Relaxed structures from a DFT study of these cases:
- phenol adsorbed on amorphous Al2O3 with 7.2 OH per nm²
- the reaction phenol → OPh* + H* (by O-H scission) on amorphous Al2O3 with 7.2 OH per nm²
- the reaction OH* + phenol → OPh* + H2O on amorphous Al2O3 with 7.2 OH per nm²

They can include metastable forms and reference structures, such as a clean host or a free molecule. Learned potentials proposed many of the starting structures, and made any amorphous part.

A slab (Al36C6H20O62), relaxed in r2SCAN+rVV10 with the first 52 atoms held:
124
Lattice="10.3634 0 0 -0.0736 10.699 0 0 0 32.5" pbc="T T F"
H 0.559 4.656 6
H 9.607 0.713 6.198
H 5.632 10.403 6.731
O 0.467 5.129 6.828
O 9.748 10.666 6.761
H 9.216 6.821 7.071
O 5.081 10.394 7.52
H 5.85 3.325 7.611
H 1.074 0.032 7.696
O 8.667 6.339 7.703
O 9.895 2.857 7.856
O 7.309 9.059 7.923
O 7.394 1.112 8.008
O 5.21 2.731 8.013
O 2.407 3.369 8.13
Al 9.449 4.684 8.081
Al 1.776 5.05 8.104
O 2.843 6.349 8.106
Al 8.641 10.293 8.097
O 1.708 0.529 8.281
Al 1.059 2.227 8.485
Al 5.694 1.061 8.626
O 7.882 4.029 8.639
O 9.609 8.793 8.656
Al 8.473 2.212 8.85
Al 5.698 9.097 8.78
Al 8.071 7.672 8.858
O 3.776 9.044 9.201
Al 3.864 3.176 9.336
O 0.419 4.942 9.326
O 9.387 0.712 9.424
Al 3.141 7.388 9.432
O 4.031 1.361 9.509
O 6.329 7.542 9.528
Al 2.936 10.63 9.5
O 5.972 10.427 9.972
Al 6.879 4.149 10.114
O 0.801 2.328 10.245
O 5.134 4.168 10.174
Al 10.305 8.272 10.16
O 1.593 7.613 10.329
O 9.011 7.104 10.36
O 7.605 2.534 10.503
O 2.728 4.054 10.619
Al 0.226 0.58 10.739
O 4.096 6.629 10.674
Al 0.954 4.024 10.782
O 1.936 10.629 10.955
O 7.274 5.504 11.122
Al 5.875 6.843 11.183
O 9.971 9.604 11.252
Al 4.009 4.947 11.604
Al 5.876 10.123 11.64
Al 8.895 5.925 11.703
O 10.082 4.567 11.963
Al 8.006 1.816 12.094
Al 1.999 7.287 12.083
O 9.723 1.305 12.2
O 6.359 8.452 12.189
O 4.38 10.558 12.499
O 6.875 0.547 12.588
O 2.484 5.656 12.576
O 5.234 5.97 12.622
O 0.293 7.448 12.682
Al 2.549 10.42 12.685
O 4.496 3.579 12.773
Al 10.105 9.154 12.905
O 2.755 8.55 13.063
O 7.594 3.108 13.187
O 2.296 1.475 13.317
O 8.641 5.937 13.515
O 0.902 10.256 13.516
Al 0.379 1.243 13.715
Al 3.511 2.572 13.81
Al 6.001 3.355 13.797
Al 9.736 4.369 13.852
Al 7.069 8.517 13.861
O 8.816 8.625 13.95
Al 5.36 0.245 14.033
Al 2.273 5.425 14.307
Al 5.136 6.163 14.324
O 0.133 2.874 14.353
O 5.064 1.919 14.503
Al 9.96 7.063 14.456
O 0.578 5.539 14.579
O 6.501 7.156 14.797
O 6.6 9.98 14.791
O 2.858 3.851 14.874
O 6.035 4.735 14.927
O 3.503 6.613 14.881
Al 2.848 8.381 14.934
O 3.863 10.024 14.914
O 9.447 0.786 14.962
Al 7.652 5.645 15.092
O 0.982 8.081 15.169
O 8.64 4.184 15.377
Al 9.201 2.502 15.675
Al 8.014 10.651 15.672
H 2.462 3.617 15.784
O 8.857 6.78 15.942
H 3.872 10.184 15.873
H 0.871 8.321 16.097
O 7.601 1.614 16.234
H 8.55 7.625 16.332
H 6.808 1.915 16.688
O 2.97 8.589 16.713
O 8.357 9.428 16.863
O 10.136 2.442 17.205
H 1.136 2.863 17.227
O 2.087 3.317 17.207
H 3.001 7.786 17.234
H 2.125 0.659 17.518
H 8.991 9.634 17.551
C 3.119 2.563 17.674
C 3.043 1.174 17.782
H 4.344 4.303 17.892
H 9.716 2.84 17.969
C 4.304 3.225 17.995
C 4.152 0.458 18.224
H 4.006 10.079 18.284
C 5.401 2.501 18.439
C 5.334 1.114 18.553
H 6.311 3.028 18.709
H 6.192 0.548 18.895

A slab (Al36C6H20O62), relaxed in r2SCAN+rVV10 with the first 52 atoms held:
124
Lattice="10.3634 0 0 -0.0736 10.699 0 0 0 32.5" pbc="T T F"
H 0.559 4.656 6
H 9.607 0.713 6.198
H 5.632 10.403 6.731
O 0.467 5.129 6.828
O 9.748 10.666 6.761
H 9.216 6.821 7.071
O 5.081 10.394 7.52
H 5.85 3.325 7.611
H 1.074 0.032 7.696
O 8.667 6.339 7.703
O 9.895 2.857 7.856
O 7.309 9.059 7.923
O 7.394 1.112 8.008
O 5.21 2.731 8.013
O 2.407 3.369 8.13
Al 9.449 4.684 8.081
Al 1.776 5.05 8.104
O 2.843 6.349 8.106
Al 8.641 10.293 8.097
O 1.708 0.529 8.281
Al 1.059 2.227 8.485
Al 5.694 1.061 8.626
O 7.882 4.029 8.639
O 9.609 8.793 8.656
Al 8.473 2.212 8.85
Al 5.698 9.097 8.78
Al 8.071 7.672 8.858
O 3.776 9.044 9.201
Al 3.864 3.176 9.336
O 0.419 4.942 9.326
O 9.387 0.712 9.424
Al 3.141 7.388 9.432
O 4.031 1.361 9.509
O 6.329 7.542 9.528
Al 2.936 10.63 9.5
O 5.972 10.427 9.972
Al 6.879 4.149 10.114
O 0.801 2.328 10.245
O 5.134 4.168 10.174
Al 10.305 8.272 10.16
O 1.593 7.613 10.329
O 9.011 7.104 10.36
O 7.605 2.534 10.503
O 2.728 4.054 10.619
Al 0.226 0.58 10.739
O 4.096 6.629 10.674
Al 0.954 4.024 10.782
O 1.936 10.629 10.955
O 7.274 5.504 11.122
Al 5.875 6.843 11.183
O 9.971 9.604 11.252
Al 4.009 4.947 11.604
Al 5.92 10.13 11.649
Al 8.886 5.938 11.699
O 10.05 4.554 11.953
Al 8.03 1.817 12.082
Al 1.976 7.264 12.079
O 9.756 1.336 12.203
O 6.369 8.437 12.185
O 4.411 10.52 12.501
O 6.971 0.518 12.559
O 2.453 5.64 12.552
O 5.231 5.966 12.619
O 0.257 7.437 12.683
Al 2.563 10.384 12.727
O 4.505 3.575 12.78
Al 10.069 9.139 12.899
O 2.745 8.501 13.065
O 7.633 3.109 13.198
O 2.279 1.45 13.274
O 8.601 5.934 13.512
O 0.875 10.216 13.537
Al 0.404 1.2 13.692
Al 3.461 2.594 13.813
Al 6.004 3.316 13.789
Al 9.661 4.373 13.804
Al 7.031 8.505 13.865
O 8.784 8.642 13.971
Al 5.218 0.21 14.101
O 0.265 2.91 14.33
Al 2.245 5.35 14.291
Al 5.116 6.123 14.322
O 5.032 1.907 14.496
O 0.532 5.522 14.539
Al 9.946 7.053 14.468
H 1.228 3.251 14.648
O 2.563 3.725 14.778
O 6.471 7.139 14.803
O 6.512 9.976 14.787
O 3.566 10.144 14.806
O 9.397 0.888 14.912
O 6.043 4.704 14.918
O 3.474 6.534 14.864
Al 2.827 8.323 14.934
Al 7.629 5.632 15.093
O 0.975 8.05 15.211
O 8.659 4.152 15.362
H 3.197 10.589 15.592
Al 7.976 10.667 15.612
Al 9.163 2.499 15.782
O 8.835 6.755 15.946
H 0.822 8.361 16.112
O 7.597 1.599 16.3
H 8.53 7.603 16.332
O 3.159 8.52 16.659
O 2.224 1.097 16.768
O 8.388 9.441 16.776
H 1.412 1.668 16.888
H 6.877 1.845 16.895
O 10.297 2.432 17.122
H 3.17 7.715 17.178
H 2.642 3.637 17.435
C 3.285 1.59 17.464
H 8.918 9.694 17.533
H 4.079 10.335 17.624
H 0.027 3.209 17.674
C 4.286 0.693 17.84
C 3.411 2.948 17.762
C 4.543 3.404 18.423
C 5.411 1.164 18.505
H 4.638 4.46 18.648
H 6.176 0.459 18.813
C 5.554 2.521 18.795
H 6.428 2.88 19.324

A slab (Al36C6H20O62), relaxed in r2SCAN+rVV10 with the first 52 atoms held:
124
Lattice="10.3634 0 0 -0.0736 10.699 0 0 0 32.5" pbc="T T F"
H 0.559 4.656 6
H 9.607 0.713 6.198
H 5.632 10.403 6.731
O 0.467 5.129 6.828
O 9.748 10.666 6.761
H 9.216 6.821 7.071
O 5.081 10.394 7.52
H 5.85 3.325 7.611
H 1.074 0.032 7.696
O 8.667 6.339 7.703
O 9.895 2.857 7.856
O 7.309 9.059 7.923
O 7.394 1.112 8.008
O 5.21 2.731 8.013
O 2.407 3.369 8.13
Al 9.449 4.684 8.081
Al 1.776 5.05 8.104
O 2.843 6.349 8.106
Al 8.641 10.293 8.097
O 1.708 0.529 8.281
Al 1.059 2.227 8.485
Al 5.694 1.061 8.626
O 7.882 4.029 8.639
O 9.609 8.793 8.656
Al 8.473 2.212 8.85
Al 5.698 9.097 8.78
Al 8.071 7.672 8.858
O 3.776 9.044 9.201
Al 3.864 3.176 9.336
O 0.419 4.942 9.326
O 9.387 0.712 9.424
Al 3.141 7.388 9.432
O 4.031 1.361 9.509
O 6.329 7.542 9.528
Al 2.936 10.63 9.5
O 5.972 10.427 9.972
Al 6.879 4.149 10.114
O 0.801 2.328 10.245
O 5.134 4.168 10.174
Al 10.305 8.272 10.16
O 1.593 7.613 10.329
O 9.011 7.104 10.36
O 7.605 2.534 10.503
O 2.728 4.054 10.619
Al 0.226 0.58 10.739
O 4.096 6.629 10.674
Al 0.954 4.024 10.782
O 1.936 10.629 10.955
O 7.274 5.504 11.122
Al 5.875 6.843 11.183
O 9.971 9.604 11.252
Al 4.009 4.947 11.604
Al 5.895 10.124 11.644
Al 8.886 5.939 11.719
O 10.046 4.546 11.953
Al 8.031 1.816 12.084
Al 1.993 7.262 12.079
O 9.755 1.325 12.212
O 6.376 8.448 12.197
O 4.395 10.533 12.506
O 6.896 0.562 12.574
O 2.479 5.645 12.571
O 5.232 5.975 12.611
O 0.269 7.418 12.659
Al 2.559 10.393 12.684
O 4.524 3.556 12.754
Al 10.097 9.121 12.897
O 2.745 8.528 13.056
O 7.68 3.124 13.192
O 2.316 1.426 13.334
O 8.601 5.928 13.543
O 0.889 10.218 13.528
Al 0.409 1.198 13.71
Al 3.507 2.589 13.833
Al 6.033 3.329 13.758
Al 9.616 4.35 13.814
Al 7.069 8.487 13.878
O 8.818 8.622 13.961
Al 5.351 0.228 14.05
O 0.289 2.908 14.347
Al 2.266 5.346 14.312
Al 5.148 6.138 14.31
Al 9.963 7.014 14.438
O 5.088 1.91 14.491
O 0.544 5.483 14.53
H 1.218 3.251 14.651
O 2.645 3.736 14.816
O 6.488 7.148 14.836
O 6.627 9.984 14.785
O 9.419 0.904 14.926
O 6.041 4.702 14.871
O 3.508 6.553 14.881
Al 2.858 8.32 14.921
O 3.897 9.971 14.915
O 1.006 8.02 15.154
Al 7.607 5.622 15.268
O 8.659 4.128 15.385
Al 8.056 10.638 15.644
Al 9.179 2.494 15.872
H 3.908 10.02 15.888
O 8.924 6.792 15.961
H 0.907 8.215 16.095
H 8.647 7.672 16.306
O 7.643 1.534 16.379
O 2.986 8.574 16.7
O 8.488 9.41 16.803
H 4.66 4.589 16.99
H 7.041 1.735 17.101
H 3.244 7.829 17.241
O 10.146 2.494 17.305
H 0.552 3.062 17.335
O 7.075 5.547 17.263
H 9.097 9.667 17.498
C 5.283 4.023 17.668
H 7.922 5.814 17.65
C 6.59 4.413 17.915
H 3.795 2.541 18.066
C 4.807 2.867 18.274
C 7.418 3.698 18.766
H 8.453 3.989 18.902
C 5.62 2.129 19.131
C 6.921 2.553 19.382
H 5.242 1.228 19.596
H 7.57 1.981 20.032

A slab (Al36C6H20O62), relaxed in r2SCAN+rVV10 with the first 52 atoms held:
124
Lattice="10.3634 0 0 -0.0736 10.699 0 0 0 32.5" pbc="T T F"
H 0.559 4.656 6
H 9.607 0.713 6.198
H 5.632 10.403 6.731
O 0.467 5.129 6.828
O 9.748 10.666 6.761
H 9.216 6.821 7.071
O 5.081 10.394 7.52
H 5.85 3.325 7.611
H 1.074 0.032 7.696
O 8.667 6.339 7.703
O 9.895 2.857 7.856
O 7.309 9.059 7.923
O 7.394 1.112 8.008
O 5.21 2.731 8.013
O 2.407 3.369 8.13
Al 9.449 4.684 8.081
Al 1.776 5.05 8.104
O 2.843 6.349 8.106
Al 8.641 10.293 8.097
O 1.708 0.529 8.281
Al 1.059 2.227 8.485
Al 5.694 1.061 8.626
O 7.882 4.029 8.639
O 9.609 8.793 8.656
Al 8.473 2.212 8.85
Al 5.698 9.097 8.78
Al 8.071 7.672 8.858
O 3.776 9.044 9.201
Al 3.864 3.176 9.336
O 0.419 4.942 9.326
O 9.387 0.712 9.424
Al 3.141 7.388 9.432
O 4.031 1.361 9.509
O 6.329 7.542 9.528
Al 2.936 10.63 9.5
O 5.972 10.427 9.972
Al 6.879 4.149 10.114
O 0.801 2.328 10.245
O 5.134 4.168 10.174
Al 10.305 8.272 10.16
O 1.593 7.613 10.329
O 9.011 7.104 10.36
O 7.605 2.534 10.503
O 2.728 4.054 10.619
Al 0.226 0.58 10.739
O 4.096 6.629 10.674
Al 0.954 4.024 10.782
O 1.936 10.629 10.955
O 7.274 5.504 11.122
Al 5.875 6.843 11.183
O 9.971 9.604 11.252
Al 4.009 4.947 11.604
Al 5.897 10.126 11.646
Al 8.889 5.937 11.698
O 10.051 4.551 11.952
Al 8.022 1.816 12.086
Al 1.985 7.27 12.082
O 9.749 1.325 12.216
O 6.371 8.445 12.188
O 4.395 10.526 12.507
O 6.918 0.541 12.57
O 2.463 5.646 12.554
O 5.234 5.968 12.617
O 0.264 7.428 12.67
Al 2.553 10.387 12.699
O 4.506 3.572 12.781
Al 10.085 9.129 12.897
O 2.743 8.521 13.069
O 7.635 3.111 13.196
O 2.299 1.429 13.306
O 8.607 5.935 13.508
O 0.881 10.216 13.53
Al 0.411 1.198 13.713
Al 3.48 2.582 13.831
Al 6.008 3.323 13.79
Al 9.668 4.375 13.803
Al 7.052 8.507 13.868
O 8.804 8.628 13.964
Al 5.299 0.219 14.071
O 0.274 2.914 14.33
Al 2.254 5.349 14.291
Al 5.122 6.131 14.321
O 5.057 1.906 14.498
O 0.54 5.522 14.537
Al 9.954 7.051 14.465
H 1.234 3.253 14.648
O 2.576 3.726 14.776
O 6.479 7.144 14.801
O 6.586 9.985 14.787
O 6.045 4.711 14.917
O 3.482 6.541 14.864
Al 2.846 8.322 14.944
O 3.784 10.026 14.9
O 9.428 0.897 14.951
Al 7.632 5.639 15.089
O 0.976 8.058 15.187
O 8.654 4.159 15.349
Al 8.015 10.663 15.647
Al 9.144 2.514 15.797
H 3.7 10.269 15.837
O 8.843 6.751 15.944
H 0.812 8.434 16.06
O 7.595 1.592 16.304
H 8.551 7.597 16.342
O 3.072 8.492 16.698
O 8.442 9.432 16.797
H 6.859 1.841 16.881
O 1.989 1.048 17.007
H 1.239 1.704 17.08
O 10.205 2.545 17.19
H 3.001 7.695 17.223
H 2.601 3.611 17.384
C 3.126 1.535 17.547
H 10.308 3.385 17.64
H 8.981 9.674 17.551
C 3.356 2.906 17.707
H 3.829 10.258 17.845
C 4.113 0.621 17.931
C 4.562 3.35 18.227
H 4.731 4.415 18.34
C 5.314 1.08 18.457
C 5.554 2.446 18.605
H 6.063 0.36 18.769
H 6.481 2.799 19.041

A slab (Al36C6H20O62), relaxed in r2SCAN+rVV10 with the first 52 atoms held:
124
Lattice="10.3634 0 0 -0.0736 10.699 0 0 0 32.5" pbc="T T F"
H 0.559 4.656 6
H 9.607 0.713 6.198
H 5.632 10.403 6.731
O 0.467 5.129 6.828
O 9.748 10.666 6.761
H 9.216 6.821 7.071
O 5.081 10.394 7.52
H 5.85 3.325 7.611
H 1.074 0.032 7.696
O 8.667 6.339 7.703
O 9.895 2.857 7.856
O 7.309 9.059 7.923
O 7.394 1.112 8.008
O 5.21 2.731 8.013
O 2.407 3.369 8.13
Al 9.449 4.684 8.081
Al 1.776 5.05 8.104
O 2.843 6.349 8.106
Al 8.641 10.293 8.097
O 1.708 0.529 8.281
Al 1.059 2.227 8.485
Al 5.694 1.061 8.626
O 7.882 4.029 8.639
O 9.609 8.793 8.656
Al 8.473 2.212 8.85
Al 5.698 9.097 8.78
Al 8.071 7.672 8.858
O 3.776 9.044 9.201
Al 3.864 3.176 9.336
O 0.419 4.942 9.326
O 9.387 0.712 9.424
Al 3.141 7.388 9.432
O 4.031 1.361 9.509
O 6.329 7.542 9.528
Al 2.936 10.63 9.5
O 5.972 10.427 9.972
Al 6.879 4.149 10.114
O 0.801 2.328 10.245
O 5.134 4.168 10.174
Al 10.305 8.272 10.16
O 1.593 7.613 10.329
O 9.011 7.104 10.36
O 7.605 2.534 10.503
O 2.728 4.054 10.619
Al 0.226 0.58 10.739
O 4.096 6.629 10.674
Al 0.954 4.024 10.782
O 1.936 10.629 10.955
O 7.274 5.504 11.122
Al 5.875 6.843 11.183
O 9.971 9.604 11.252
Al 4.009 4.947 11.604
Al 5.896 10.123 11.644
Al 8.886 5.94 11.719
O 10.045 4.545 11.951
Al 8.033 1.815 12.082
Al 1.992 7.261 12.078
O 9.755 1.321 12.216
O 6.375 8.447 12.2
O 4.396 10.536 12.502
O 6.897 0.562 12.576
O 2.478 5.645 12.569
O 5.233 5.975 12.614
O 4.528 3.552 12.745
O 0.266 7.418 12.657
Al 2.559 10.393 12.684
Al 10.095 9.122 12.897
O 2.743 8.531 13.047
O 7.685 3.121 13.191
O 2.315 1.425 13.329
O 8.601 5.929 13.541
O 0.887 10.217 13.532
Al 0.412 1.197 13.714
Al 6.036 3.33 13.746
Al 3.506 2.59 13.824
Al 9.619 4.35 13.809
Al 7.065 8.484 13.881
Al 5.347 0.231 14.047
O 8.815 8.626 13.963
O 0.289 2.906 14.345
Al 2.269 5.349 14.314
Al 5.147 6.134 14.316
Al 9.966 7.01 14.433
O 5.088 1.915 14.492
O 0.545 5.481 14.527
H 1.219 3.249 14.654
O 2.644 3.735 14.802
O 6.487 7.146 14.848
O 6.621 9.984 14.788
O 9.421 0.903 14.944
O 6.049 4.696 14.866
O 3.506 6.563 14.87
Al 2.855 8.323 14.911
O 3.889 9.981 14.904
O 1.004 8.016 15.147
Al 7.614 5.614 15.275
O 8.669 4.132 15.381
Al 8.047 10.643 15.645
Al 9.191 2.503 15.868
H 3.879 10.03 15.877
O 8.93 6.796 15.958
H 0.929 8.184 16.096
H 8.651 7.682 16.281
O 7.626 1.551 16.37
O 2.967 8.59 16.687
O 8.45 9.424 16.829
H 5.127 3.817 16.966
H 7.051 1.748 17.109
O 7.054 5.542 17.248
H 3.247 7.851 17.227
O 10.152 2.479 17.299
H 0.272 3.272 17.526
H 9.126 9.666 17.465
C 4.866 4.657 17.596
H 7.684 6.136 17.68
C 5.787 5.667 17.821
H 2.871 3.996 17.96
C 3.599 4.775 18.153
C 5.482 6.78 18.589
H 6.211 7.572 18.719
C 3.273 5.874 18.94
C 4.217 6.871 19.161
H 2.285 5.958 19.375
H 3.966 7.738 19.759

A slab (Al36C6H20O62), relaxed in r2SCAN+rVV10 with the first 52 atoms held:
124
Lattice="10.3634 0 0 -0.0736 10.699 0 0 0 32.5" pbc="T T F"
H 0.559 4.656 6
H 9.607 0.713 6.198
H 5.632 10.403 6.731
O 0.467 5.129 6.828
O 9.748 10.666 6.761
H 9.216 6.821 7.071
O 5.081 10.394 7.52
H 5.85 3.325 7.611
H 1.074 0.032 7.696
O 8.667 6.339 7.703
O 9.895 2.857 7.856
O 7.309 9.059 7.923
O 7.394 1.112 8.008
O 5.21 2.731 8.013
O 2.407 3.369 8.13
Al 9.449 4.684 8.081
Al 1.776 5.05 8.104
O 2.843 6.349 8.106
Al 8.641 10.293 8.097
O 1.708 0.529 8.281
Al 1.059 2.227 8.485
Al 5.694 1.061 8.626
O 7.882 4.029 8.639
O 9.609 8.793 8.656
Al 8.473 2.212 8.85
Al 5.698 9.097 8.78
Al 8.071 7.672 8.858
O 3.776 9.044 9.201
Al 3.864 3.176 9.336
O 0.419 4.942 9.326
O 9.387 0.712 9.424
Al 3.141 7.388 9.432
O 4.031 1.361 9.509
O 6.329 7.542 9.528
Al 2.936 10.63 9.5
O 5.972 10.427 9.972
Al 6.879 4.149 10.114
O 0.801 2.328 10.245
O 5.134 4.168 10.174
Al 10.305 8.272 10.16
O 1.593 7.613 10.329
O 9.011 7.104 10.36
O 7.605 2.534 10.503
O 2.728 4.054 10.619
Al 0.226 0.58 10.739
O 4.096 6.629 10.674
Al 0.954 4.024 10.782
O 1.936 10.629 10.955
O 7.274 5.504 11.122
Al 5.875 6.843 11.183
O 9.971 9.604 11.252
Al 4.009 4.947 11.604
Al 5.897 10.126 11.645
Al 8.889 5.938 11.699
O 10.05 4.551 11.951
Al 8.022 1.816 12.087
Al 1.985 7.269 12.082
O 9.749 1.324 12.216
O 6.371 8.445 12.189
O 4.394 10.525 12.506
O 6.915 0.544 12.57
O 2.462 5.645 12.554
O 5.234 5.968 12.617
O 0.263 7.427 12.669
Al 2.554 10.387 12.699
O 4.507 3.572 12.781
Al 10.085 9.128 12.897
O 2.743 8.52 13.068
O 7.639 3.113 13.197
O 2.299 1.428 13.307
O 8.605 5.934 13.509
O 0.88 10.216 13.53
Al 0.41 1.197 13.714
Al 3.48 2.583 13.832
Al 6.009 3.322 13.789
Al 9.664 4.372 13.802
Al 7.053 8.506 13.869
O 8.804 8.625 13.964
Al 5.299 0.219 14.069
O 0.273 2.913 14.329
Al 2.253 5.349 14.292
Al 5.122 6.13 14.321
O 5.057 1.906 14.498
O 0.538 5.519 14.535
Al 9.953 7.049 14.465
H 1.231 3.253 14.648
O 2.577 3.726 14.777
O 6.478 7.144 14.802
O 6.586 9.984 14.786
O 6.046 4.711 14.916
O 3.482 6.54 14.863
Al 2.846 8.322 14.943
O 3.785 10.026 14.897
O 9.427 0.897 14.952
Al 7.632 5.639 15.091
O 0.978 8.052 15.186
O 8.654 4.158 15.351
Al 8.014 10.664 15.648
Al 9.144 2.514 15.8
H 3.701 10.269 15.835
O 8.843 6.752 15.945
H 0.825 8.401 16.073
O 7.595 1.593 16.305
H 8.55 7.599 16.341
O 3.07 8.491 16.698
O 8.435 9.433 16.8
H 6.861 1.839 16.887
O 1.999 1.045 17.005
H 1.25 1.702 17.079
O 10.21 2.543 17.189
H 3.026 7.69 17.219
H 2.616 3.605 17.393
C 3.137 1.527 17.548
H 8.991 9.671 17.543
H 10.312 3.382 17.641
C 3.37 2.897 17.714
H 3.834 10.246 17.837
C 4.121 0.609 17.929
C 4.575 3.335 18.239
H 4.746 4.4 18.358
C 5.322 1.062 18.46
C 5.564 2.427 18.616
H 6.069 0.338 18.769
H 6.49 2.775 19.057

A slab (Al36C6H18O61), relaxed in r2SCAN+rVV10 with the first 52 atoms held:
121
Lattice="10.3634 0 0 -0.0736 10.699 0 0 0 32.5" pbc="T T F"
H 0.559 4.656 6
H 9.607 0.713 6.199
H 5.632 10.403 6.731
O 0.467 5.129 6.829
O 9.748 10.666 6.761
H 9.216 6.821 7.071
O 5.081 10.394 7.52
H 5.85 3.325 7.611
H 1.074 0.032 7.696
O 8.667 6.339 7.703
O 9.895 2.857 7.856
O 7.309 9.059 7.923
O 7.394 1.112 8.008
O 5.21 2.731 8.013
O 2.407 3.369 8.13
Al 9.449 4.684 8.081
Al 1.776 5.05 8.104
O 2.843 6.349 8.106
Al 8.641 10.293 8.097
O 1.708 0.529 8.281
Al 1.059 2.227 8.485
Al 5.694 1.061 8.626
O 7.882 4.029 8.639
O 9.609 8.793 8.656
Al 8.473 2.212 8.85
Al 5.698 9.097 8.78
Al 8.071 7.672 8.858
O 3.776 9.044 9.201
Al 3.864 3.176 9.336
O 0.419 4.942 9.326
O 9.387 0.712 9.424
Al 3.141 7.388 9.432
O 4.031 1.361 9.509
O 6.329 7.542 9.528
Al 2.936 10.63 9.5
O 5.972 10.427 9.972
Al 6.879 4.149 10.114
O 0.801 2.328 10.245
O 5.134 4.168 10.174
Al 10.305 8.272 10.16
O 1.593 7.613 10.329
O 9.011 7.104 10.36
O 7.605 2.534 10.503
O 2.728 4.054 10.619
Al 0.226 0.58 10.739
O 4.096 6.629 10.674
Al 0.954 4.024 10.781
O 1.936 10.629 10.955
O 7.274 5.504 11.122
Al 5.875 6.843 11.183
O 9.971 9.604 11.252
Al 4.009 4.947 11.604
Al 5.88 10.118 11.638
Al 8.895 5.927 11.707
O 10.071 4.552 11.962
Al 8.007 1.814 12.092
Al 1.989 7.282 12.079
O 9.73 1.319 12.198
O 6.366 8.45 12.192
O 4.38 10.546 12.49
O 6.874 0.548 12.583
O 2.48 5.661 12.568
O 5.234 5.975 12.622
O 0.279 7.437 12.673
Al 2.546 10.403 12.687
O 4.5 3.595 12.795
Al 10.095 9.141 12.904
O 2.744 8.537 13.065
O 7.61 3.113 13.183
O 2.294 1.447 13.289
O 8.626 5.927 13.516
O 0.887 10.242 13.53
Al 0.371 1.227 13.714
Al 3.512 2.544 13.787
Al 6.012 3.346 13.802
Al 9.707 4.347 13.84
Al 7.067 8.51 13.871
Al 5.358 0.235 14.027
O 8.815 8.614 13.959
Al 2.258 5.413 14.301
Al 5.14 6.154 14.326
O 0.199 2.877 14.392
O 5.068 1.911 14.486
Al 9.952 7.049 14.459
O 0.558 5.525 14.554
O 2.601 3.733 14.757
O 6.497 7.15 14.806
O 6.602 9.981 14.791
O 9.38 0.825 14.903
H 1.671 3.352 14.88
O 6.035 4.725 14.929
O 3.499 6.572 14.885
Al 2.847 8.359 14.933
O 3.865 10.019 14.888
Al 7.65 5.632 15.104
O 0.989 8.051 15.177
O 8.638 4.155 15.361
Al 9.202 2.495 15.737
Al 8.013 10.647 15.682
O 8.859 6.757 15.946
H 3.864 10.12 15.856
H 0.847 8.347 16.085
O 7.613 1.594 16.311
H 8.564 7.599 16.353
O 3.016 8.642 16.687
O 8.406 9.408 16.834
H 6.981 1.877 16.972
H 1.676 0.658 17.121
O 10.096 2.407 17.237
C 1.994 1.673 17.343
H 3.049 7.904 17.295
C 1.025 2.685 17.43
H 4.062 1.158 17.538
C 3.333 1.962 17.578
C 1.438 3.987 17.747
H 8.844 9.647 17.651
H 0.684 4.765 17.807
C 3.738 3.255 17.89
C 2.78 4.261 17.974
H 4.781 3.479 18.081
H 3.083 5.271 18.23
